Relaxed crystal structures

Pr5Sn3 (P63/mcm), relaxed in r2SCAN:
{"group": "P6_3/mcm", "cell": {"a": 9.372, "c": 6.945}, "sites": [["Pr", "4d", "1/3", "2/3", 0], ["Pr", "6g", 0.2432, 0, 0.25], ["Sn", "6g", 0.6067, 0, 0.25]]}

Pr5Sn3 (P63/mcm), no spin, relaxed in r2SCAN:
{"group": "P6_3/mcm", "cell": {"a": 9.371, "c": 6.943}, "sites": [["Pr", "4d", "1/3", "2/3", 0], ["Pr", "6g", 0.2428, 0, 0.25], ["Sn", "6g", 0.607, 0, 0.25]]}
